Relaxed structures from a DFT study of the reaction Mo(CO)6 → Mo(CO)5* + CO* (dissociative adsorption) on bare Mo(110)

They can include metastable forms and reference structures, such as a clean host or a free molecule. Learned potentials proposed many of the starting structures, and made any amorphous part.

A slab (C6Mo65O6), relaxed in r2SCAN+rVV10 with the first 32 atoms held:
77
Lattice="10.8912 0 0 -3.6304 10.2683 0 0 0 27.5" pbc="T T F"
Mo 0.908 1.284 6
Mo 3.63 1.284 6
Mo 6.353 1.284 6
Mo 9.076 1.284 6
Mo 0 3.851 6
Mo 2.723 3.851 6
Mo 5.446 3.851 6
Mo 8.168 3.851 6
Mo -0.908 6.418 6
Mo 1.815 6.418 6
Mo 4.538 6.418 6
Mo 7.261 6.418 6
Mo -1.815 8.985 6
Mo 0.908 8.985 6
Mo 3.63 8.985 6
Mo 6.353 8.985 6
Mo 0 0 8.223
Mo 2.723 0 8.223
Mo 5.446 0 8.223
Mo 8.168 0 8.223
Mo -0.908 2.567 8.223
Mo 1.815 2.567 8.223
Mo 4.538 2.567 8.223
Mo 7.261 2.567 8.223
Mo -1.815 5.134 8.223
Mo 0.908 5.134 8.223
Mo 3.63 5.134 8.223
Mo 6.353 5.134 8.223
Mo -2.723 7.701 8.223
Mo 0 7.701 8.223
Mo 2.723 7.701 8.223
Mo 5.446 7.701 8.223
Mo 9.095 1.307 10.435
Mo 2.714 3.807 10.443
Mo 5.405 3.809 10.414
Mo 1.784 6.382 10.395
Mo 4.537 6.426 10.442
Mo -1.793 9.015 10.432
Mo 6.374 9.01 10.426
Mo 3.655 1.246 10.473
Mo 0.911 1.296 10.46
Mo 6.357 1.27 10.49
Mo -0.034 3.861 10.459
Mo 8.142 3.87 10.478
Mo -0.934 6.428 10.474
Mo 7.258 6.432 10.456
Mo 0.94 8.967 10.478
Mo 3.651 8.988 10.456
Mo 1.791 2.569 12.543
Mo 0.009 0.007 12.566
Mo 7.282 2.602 12.574
Mo 9.95 2.603 12.579
Mo 6.269 5.041 12.618
Mo 3.546 5.126 12.565
Mo 0.835 5.154 12.57
Mo 2.684 7.588 12.615
Mo 0.051 7.71 12.579
Mo -2.724 7.791 12.622
Mo -0.859 10.253 12.569
Mo 5.492 0.038 12.74
Mo 4.61 2.491 12.738
Mo -1.796 5.179 12.73
Mo 5.528 7.776 12.692
Mo 4.62 10.264 12.653
C 6.915 6.477 13.933
C 3.873 8.543 13.945
C 4.379 4.311 14.282
O 8.204 6.538 14.337
O 3.47 9.768 14.369
O 4.396 3.166 14.791
Mo 4.818 6.43 14.916
C 3.069 6.314 15.943
C 5.467 7.933 16.112
C 5.812 5.214 16.16
O 2.096 6.226 16.537
O 5.86 8.771 16.778
O 6.386 4.516 16.859

A slab (C6Mo65O6), relaxed in r2SCAN+rVV10 with the first 32 atoms held:
77
Lattice="10.8912 0 0 -3.6304 10.2683 0 0 0 27.5" pbc="T T F"
Mo 0.908 1.284 6
Mo 3.63 1.284 6
Mo 6.353 1.284 6
Mo 9.076 1.284 6
Mo 0 3.851 6
Mo 2.723 3.851 6
Mo 5.446 3.851 6
Mo 8.168 3.851 6
Mo -0.908 6.418 6
Mo 1.815 6.418 6
Mo 4.538 6.418 6
Mo 7.261 6.418 6
Mo -1.815 8.985 6
Mo 0.908 8.985 6
Mo 3.63 8.985 6
Mo 6.353 8.985 6
Mo 0 0 8.223
Mo 2.723 0 8.223
Mo 5.446 0 8.223
Mo 8.168 0 8.223
Mo -0.908 2.567 8.223
Mo 1.815 2.567 8.223
Mo 4.538 2.567 8.223
Mo 7.261 2.567 8.223
Mo -1.815 5.134 8.223
Mo 0.908 5.134 8.223
Mo 3.63 5.134 8.223
Mo 6.353 5.134 8.223
Mo -2.723 7.701 8.223
Mo 0 7.701 8.223
Mo 2.723 7.701 8.223
Mo 5.446 7.701 8.223
Mo 0.885 1.253 10.433
Mo 3.61 1.258 10.426
Mo 5.446 3.842 10.441
Mo 8.2 3.887 10.394
Mo 4.578 6.459 10.414
Mo 7.269 6.461 10.443
Mo 0.889 8.962 10.434
Mo 6.333 1.28 10.456
Mo 9.043 1.301 10.478
Mo 0.026 3.84 10.474
Mo 2.726 3.836 10.456
Mo -0.873 6.407 10.459
Mo 1.842 6.398 10.478
Mo -1.818 8.973 10.46
Mo 3.626 8.999 10.49
Mo 6.328 9.023 10.472
Mo -2.699 7.699 12.543
Mo 10.843 0.015 12.569
Mo 1.817 2.478 12.623
Mo 9.933 2.558 12.578
Mo 7.299 2.68 12.614
Mo -1.742 5.115 12.57
Mo 6.438 5.141 12.563
Mo 3.715 5.225 12.619
Mo 0.034 7.665 12.579
Mo 2.701 7.666 12.574
Mo -0.917 10.262 12.565
Mo 5.363 0.004 12.653
Mo 4.456 2.492 12.693
Mo 0.889 5.089 12.731
Mo 5.374 7.778 12.736
Mo 4.491 10.231 12.74
C 6.112 1.725 13.944
C 3.07 3.79 13.935
O 1.781 3.73 14.34
C 5.607 5.959 14.28
O 6.514 0.5 14.369
O 5.588 7.103 14.79
Mo 5.173 3.839 14.914
C 6.934 3.961 15.922
C 4.532 2.336 16.114
C 4.184 5.052 16.165
O 7.915 4.05 16.503
O 4.146 1.497 16.783
O 3.614 5.749 16.868

A slab (C6Mo65O6), relaxed in r2SCAN+rVV10 with the first 32 atoms held:
77
Lattice="10.8912 0 0 -3.6304 10.2683 0 0 0 27.5" pbc="T T F"
Mo 0.908 1.284 6
Mo 3.63 1.284 6
Mo 6.353 1.284 6
Mo 9.076 1.284 6
Mo 0 3.851 6
Mo 2.723 3.851 6
Mo 5.446 3.851 6
Mo 8.168 3.851 6
Mo -0.908 6.418 6
Mo 1.815 6.418 6
Mo 4.538 6.418 6
Mo 7.261 6.418 6
Mo -1.815 8.985 6
Mo 0.908 8.985 6
Mo 3.63 8.985 6
Mo 6.353 8.985 6
Mo 0 0 8.223
Mo 2.723 0 8.223
Mo 5.446 0 8.223
Mo 8.168 0 8.223
Mo -0.908 2.567 8.223
Mo 1.815 2.567 8.223
Mo 4.538 2.567 8.223
Mo 7.261 2.567 8.223
Mo -1.815 5.134 8.223
Mo 0.908 5.134 8.223
Mo 3.63 5.134 8.223
Mo 6.353 5.134 8.223
Mo -2.723 7.701 8.223
Mo 0 7.701 8.223
Mo 2.723 7.701 8.223
Mo 5.446 7.701 8.223
Mo 3.613 1.251 10.416
Mo 5.479 3.88 10.418
Mo 8.169 3.862 10.445
Mo 7.282 6.442 10.422
Mo -1.829 8.957 10.419
Mo 0.896 8.979 10.444
Mo 3.598 8.979 10.432
Mo 0.911 1.271 10.458
Mo 6.345 1.289 10.518
Mo 9.044 1.299 10.481
Mo 0.009 3.836 10.47
Mo 2.715 3.858 10.466
Mo -0.884 6.406 10.46
Mo 1.82 6.396 10.462
Mo 4.547 6.422 10.459
Mo 6.347 8.993 10.453
Mo 4.44 2.625 12.544
Mo -2.706 7.685 12.538
Mo 9.968 2.562 12.563
Mo 0.984 5.083 12.612
Mo 6.409 5.137 12.58
Mo 9.053 5.126 12.574
Mo 0.029 7.742 12.576
Mo 2.744 7.701 12.561
Mo 5.44 7.772 12.571
Mo -3.587 10.236 12.555
Mo -0.877 10.207 12.576
Mo 4.612 10.192 12.646
Mo 1.727 2.569 12.706
Mo 3.624 5.229 12.719
Mo 5.493 0.058 12.812
Mo 7.215 2.614 12.86
C 3.615 1.314 14
C 5.523 3.777 14.034
C 6.946 0.857 14.176
O 2.322 1.178 14.316
O 8.237 1.172 14.347
O 5.155 5.034 14.328
Mo 5.332 1.927 15.124
C 4.731 0.307 16.233
C 4.077 3.032 16.299
C 6.818 2.521 16.422
O 0.681 9.691 16.82
O 3.402 3.678 16.955
O 7.635 2.872 17.135

A slab (C6Mo65O6), relaxed in r2SCAN+rVV10 with the first 32 atoms held:
77
Lattice="10.8912 0 0 -3.6304 10.2683 0 0 0 27.5" pbc="T T F"
Mo 0.908 1.284 6
Mo 3.63 1.284 6
Mo 6.353 1.284 6
Mo 9.076 1.284 6
Mo 0 3.851 6
Mo 2.723 3.851 6
Mo 5.446 3.851 6
Mo 8.168 3.851 6
Mo -0.908 6.418 6
Mo 1.815 6.418 6
Mo 4.538 6.418 6
Mo 7.261 6.418 6
Mo -1.815 8.985 6
Mo 0.908 8.985 6
Mo 3.63 8.985 6
Mo 6.353 8.985 6
Mo 0 0 8.223
Mo 2.723 0 8.223
Mo 5.446 0 8.223
Mo 8.168 0 8.223
Mo -0.908 2.567 8.223
Mo 1.815 2.567 8.223
Mo 4.538 2.567 8.223
Mo 7.261 2.567 8.223
Mo -1.815 5.134 8.223
Mo 0.908 5.134 8.223
Mo 3.63 5.134 8.223
Mo 6.353 5.134 8.223
Mo -2.723 7.701 8.223
Mo 0 7.701 8.223
Mo 2.723 7.701 8.223
Mo 5.446 7.701 8.223
Mo 0.909 1.284 10.459
Mo 3.633 1.286 10.457
Mo 6.355 1.28 10.453
Mo 9.079 1.283 10.451
Mo 0 3.85 10.45
Mo 2.719 3.851 10.453
Mo 5.448 3.854 10.454
Mo 8.16 3.856 10.457
Mo -0.906 6.418 10.455
Mo 1.814 6.42 10.45
Mo 4.546 6.412 10.458
Mo 7.259 6.416 10.457
Mo -1.818 8.981 10.459
Mo 0.908 8.986 10.457
Mo 3.629 8.985 10.451
Mo 6.353 8.986 10.456
Mo 0 0.003 12.59
Mo 8.17 0 12.587
Mo 7.265 2.548 12.566
Mo 1.812 2.566 12.594
Mo 4.53 2.556 12.571
Mo 9.982 2.567 12.587
Mo -1.802 5.136 12.573
Mo 0.906 5.137 12.586
Mo 3.612 5.132 12.565
Mo -2.714 7.711 12.585
Mo 0.002 7.704 12.591
Mo 2.722 7.7 12.587
Mo 5.443 7.715 12.573
Mo -0.907 10.266 12.59
Mo 1.816 10.265 12.596
Mo 6.351 5.131 12.661
O 6.266 5.009 15.03
C 5.796 4.368 15.871
O 5.755 0.468 16.095
O 2.079 3.173 16.1
C 5.495 1.492 16.524
C 3.137 3.229 16.52
Mo 5.007 3.302 17.392
C 6.841 3.337 18.32
C 4.494 5.071 18.303
O 7.855 3.359 18.841
O 4.211 6.054 18.805
C 4.23 2.265 19.007
O 3.806 1.706 19.904

A slab (C6Mo65O6), relaxed in r2SCAN+rVV10 with the first 32 atoms held:
77
Lattice="10.8912 0 0 -3.6304 10.2683 0 0 0 27.5" pbc="T T F"
Mo 0.908 1.284 6
Mo 3.63 1.284 6
Mo 6.353 1.284 6
Mo 9.076 1.284 6
Mo 0 3.851 6
Mo 2.723 3.851 6
Mo 5.446 3.851 6
Mo 8.168 3.851 6
Mo -0.908 6.418 6
Mo 1.815 6.418 6
Mo 4.538 6.418 6
Mo 7.261 6.418 6
Mo -1.815 8.985 6
Mo 0.908 8.985 6
Mo 3.63 8.985 6
Mo 6.353 8.985 6
Mo 0 0 8.223
Mo 2.723 0 8.223
Mo 5.446 0 8.223
Mo 8.168 0 8.223
Mo -0.908 2.567 8.223
Mo 1.815 2.567 8.223
Mo 4.538 2.567 8.223
Mo 7.261 2.567 8.223
Mo -1.815 5.134 8.223
Mo 0.908 5.134 8.223
Mo 3.63 5.134 8.223
Mo 6.353 5.134 8.223
Mo -2.723 7.701 8.223
Mo 0 7.701 8.223
Mo 2.723 7.701 8.223
Mo 5.446 7.701 8.223
Mo 0.92 1.32 10.415
Mo 6.364 1.259 10.448
Mo 2.706 3.837 10.441
Mo 5.425 3.823 10.438
Mo 8.181 3.865 10.381
Mo 4.517 6.363 10.414
Mo -1.798 9.029 10.427
Mo 0.921 8.983 10.434
Mo 6.358 9.001 10.445
Mo 3.646 1.286 10.47
Mo 9.087 1.276 10.483
Mo -0.018 3.877 10.482
Mo -0.918 6.448 10.486
Mo 1.813 6.399 10.497
Mo 7.261 6.429 10.476
Mo 3.636 8.976 10.478
Mo 2.705 0.037 12.535
Mo 0.03 0.057 12.638
Mo 7.281 2.538 12.598
Mo -0.898 2.575 12.573
Mo 1.75 2.598 12.573
Mo 4.436 2.562 12.632
Mo 6.383 5.029 12.565
Mo 0.926 5.119 12.643
Mo 5.348 7.59 12.612
Mo 2.675 7.744 12.59
Mo 1.869 10.211 12.642
Mo 8.99 5.113 12.655
Mo -0.019 7.724 12.657
Mo -2.67 7.899 12.683
Mo 4.575 10.234 12.735
Mo 3.638 5.089 12.754
C 6.146 1.654 13.944
C 6.58 8.64 13.941
C -1.665 6.698 14.115
C 5.152 5.9 14.233
O -0.445 6.124 14.203
O 6.123 9.848 14.346
O 5.058 1.244 14.466
Mo 7.106 6.605 14.679
O 4.088 5.42 14.768
C 7.674 4.955 15.746
O 7.997 4.072 16.394
C 6.265 7.288 16.403
O 5.758 7.657 17.356

A slab (C6Mo65O6), relaxed in r2SCAN+rVV10 with the first 32 atoms held:
77
Lattice="10.8912 0 0 -3.6304 10.2683 0 0 0 27.5" pbc="T T F"
Mo 0.908 1.284 6
Mo 3.63 1.284 6
Mo 6.353 1.284 6
Mo 9.076 1.284 6
Mo 0 3.851 6
Mo 2.723 3.851 6
Mo 5.446 3.851 6
Mo 8.168 3.851 6
Mo -0.908 6.418 6
Mo 1.815 6.418 6
Mo 4.538 6.418 6
Mo 7.261 6.418 6
Mo -1.815 8.985 6
Mo 0.908 8.985 6
Mo 3.63 8.985 6
Mo 6.353 8.985 6
Mo 0 0 8.223
Mo 2.723 0 8.223
Mo 5.446 0 8.223
Mo 8.168 0 8.223
Mo -0.908 2.567 8.223
Mo 1.815 2.567 8.223
Mo 4.538 2.567 8.223
Mo 7.261 2.567 8.223
Mo -1.815 5.134 8.223
Mo 0.908 5.134 8.223
Mo 3.63 5.134 8.223
Mo 6.353 5.134 8.223
Mo -2.723 7.701 8.223
Mo 0 7.701 8.223
Mo 2.723 7.701 8.223
Mo 5.446 7.701 8.223
Mo 0.934 1.251 10.441
Mo 9.095 1.335 10.449
Mo 5.458 3.888 10.411
Mo 8.195 3.891 10.429
Mo 1.799 6.377 10.434
Mo -1.839 8.959 10.423
Mo 0.881 8.959 10.395
Mo 3.611 8.973 10.441
Mo 3.63 1.264 10.465
Mo 6.381 1.288 10.485
Mo 0.045 3.812 10.486
Mo 2.749 3.821 10.488
Mo -0.917 6.41 10.45
Mo 4.526 6.431 10.468
Mo 7.234 6.453 10.452
Mo 6.31 9.003 10.498
Mo -1.832 5.194 12.544
Mo 4.701 2.588 12.65
Mo 7.236 2.818 12.605
Mo 3.665 5.049 12.638
Mo 0.87 5.213 12.594
Mo 6.27 5.249 12.6
Mo -0.038 7.735 12.55
Mo 2.629 7.677 12.572
Mo 8.124 7.717 12.582
Mo 1.773 10.102 12.643
Mo -3.602 10.258 12.574
Mo 8.245 0.179 12.745
Mo -0.777 2.503 12.671
Mo 5.408 7.677 12.723
Mo -0.856 10.193 12.653
Mo 1.818 2.476 12.862
C 4.21 1.116 14.009
C 2.125 4.029 14.015
C 3.416 9.269 13.962
C 8.233 1.729 14.239
O 8.831 2.898 14.319
O 3.817 8.024 14.292
O 2.896 1.109 14.387
O 2.299 5.167 14.511
Mo 6.374 0.932 14.734
C 6.112 2.667 15.797
O 6 3.599 16.448
C 2.363 10.227 16.486
O 2.169 9.66 17.458

A slab (C6Mo65O6), relaxed in r2SCAN+rVV10 with the first 32 atoms held:
77
Lattice="10.8912 0 0 -3.6304 10.2683 0 0 0 27.5" pbc="T T F"
Mo 0.908 1.284 6
Mo 3.63 1.284 6
Mo 6.353 1.284 6
Mo 9.076 1.284 6
Mo 0 3.851 6
Mo 2.723 3.851 6
Mo 5.446 3.851 6
Mo 8.168 3.851 6
Mo -0.908 6.418 6
Mo 1.815 6.418 6
Mo 4.538 6.418 6
Mo 7.261 6.418 6
Mo -1.815 8.985 6
Mo 0.908 8.985 6
Mo 3.63 8.985 6
Mo 6.353 8.985 6
Mo 0 0 8.223
Mo 2.723 0 8.223
Mo 5.446 0 8.223
Mo 8.168 0 8.223
Mo -0.908 2.567 8.223
Mo 1.815 2.567 8.223
Mo 4.538 2.567 8.223
Mo 7.261 2.567 8.223
Mo -1.815 5.134 8.223
Mo 0.908 5.134 8.223
Mo 3.63 5.134 8.223
Mo 6.353 5.134 8.223
Mo -2.723 7.701 8.223
Mo 0 7.701 8.223
Mo 2.723 7.701 8.223
Mo 5.446 7.701 8.223
Mo 0.883 1.261 10.443
Mo 9.056 1.277 10.441
Mo -0.026 3.798 10.405
Mo 1.82 6.435 10.443
Mo 7.278 6.433 10.444
Mo 4.553 6.458 10.417
Mo -1.803 8.962 10.445
Mo 3.654 9.012 10.408
Mo 6.37 8.986 10.448
Mo 3.605 1.288 10.453
Mo 6.324 1.318 10.499
Mo 8.164 3.833 10.499
Mo 2.74 3.853 10.478
Mo 5.438 3.891 10.463
Mo -0.9 6.407 10.464
Mo 0.909 8.975 10.485
Mo 1.923 10.248 12.547
Mo 8.18 0.009 12.566
Mo 1.766 2.546 12.6
Mo 7.29 2.569 12.625
Mo 0.798 5.035 12.567
Mo 9.038 5.155 12.577
Mo -2.706 7.657 12.568
Mo 5.446 7.731 12.557
Mo 2.796 7.765 12.628
Mo -0.924 10.231 12.638
Mo -3.627 10.259 12.551
Mo 6.312 5.142 12.655
Mo 3.674 5.3 12.673
Mo 0.021 7.703 12.686
Mo 9.961 2.55 12.765
Mo 4.417 2.435 12.893
C 2.012 6.055 13.915
C 4.014 0.965 14.114
O 5.868 3.62 14.226
C 4.656 4.208 14.153
C 0.662 3.224 14.344
O 1.551 7.282 14.278
O 3.608 0.027 14.797
O -0.461 2.86 14.808
Mo 2.539 4.109 14.758
C 3.303 2.882 16.219
C 1.47 4.954 16.247
O 3.735 2.268 17.077
O 0.836 5.434 17.066

A slab (C6Mo65O6), relaxed in r2SCAN+rVV10 with the first 32 atoms held:
77
Lattice="10.8912 0 0 -3.6304 10.2683 0 0 0 27.5" pbc="T T F"
Mo 0.908 1.284 6
Mo 3.63 1.284 6
Mo 6.353 1.284 6
Mo 9.076 1.284 6
Mo 0 3.851 6
Mo 2.723 3.851 6
Mo 5.446 3.851 6
Mo 8.168 3.851 6
Mo -0.908 6.418 6
Mo 1.815 6.418 6
Mo 4.538 6.418 6
Mo 7.261 6.418 6
Mo -1.815 8.985 6
Mo 0.908 8.985 6
Mo 3.63 8.985 6
Mo 6.353 8.985 6
Mo 0 0 8.223
Mo 2.723 0 8.223
Mo 5.446 0 8.223
Mo 8.168 0 8.223
Mo -0.908 2.567 8.223
Mo 1.815 2.567 8.223
Mo 4.538 2.567 8.223
Mo 7.261 2.567 8.223
Mo -1.815 5.134 8.223
Mo 0.908 5.134 8.223
Mo 3.63 5.134 8.223
Mo 6.353 5.134 8.223
Mo -2.723 7.701 8.223
Mo 0 7.701 8.223
Mo 2.723 7.701 8.223
Mo 5.446 7.701 8.223
Mo 0.886 1.276 10.445
Mo 3.608 1.252 10.442
Mo 6.36 1.286 10.398
Mo 2.701 3.796 10.414
Mo -0.889 6.431 10.448
Mo 4.546 6.431 10.446
Mo 7.283 6.458 10.423
Mo -1.817 8.986 10.45
Mo 6.368 9.022 10.42
Mo 9.059 1.311 10.477
Mo -0.007 3.839 10.494
Mo 5.442 3.863 10.476
Mo 8.159 3.883 10.484
Mo 1.84 6.403 10.471
Mo 0.919 8.956 10.456
Mo 3.643 8.976 10.482
Mo -2.727 7.738 12.541
Mo 2.644 0.015 12.583
Mo 8.178 0.025 12.579
Mo 10.83 0.044 12.579
Mo 4.579 2.456 12.564
Mo 3.533 5 12.616
Mo 0.878 5.158 12.583
Mo 0.047 7.642 12.568
Mo 5.505 7.768 12.634
Mo 1.85 10.183 12.634
Mo 7.187 2.547 12.656
Mo -0.885 2.559 12.651
Mo 1.786 2.572 12.75
Mo 9.06 5.17 12.67
Mo 6.414 5.334 12.681
Mo 2.763 7.687 12.732
C 4.755 6.069 13.915
C 7.411 4.135 14.128
O 8.642 3.583 14.212
C 0.629 10.118 14.209
C 3.367 3.302 14.255
O 4.309 7.284 14.319
Mo 5.307 4.044 14.682
O 2.316 2.787 14.765
O -0.274 10.109 14.989
C 5.89 2.431 15.793
C 4.467 4.775 16.387
O 6.224 1.566 16.459
O 3.964 5.186 17.324
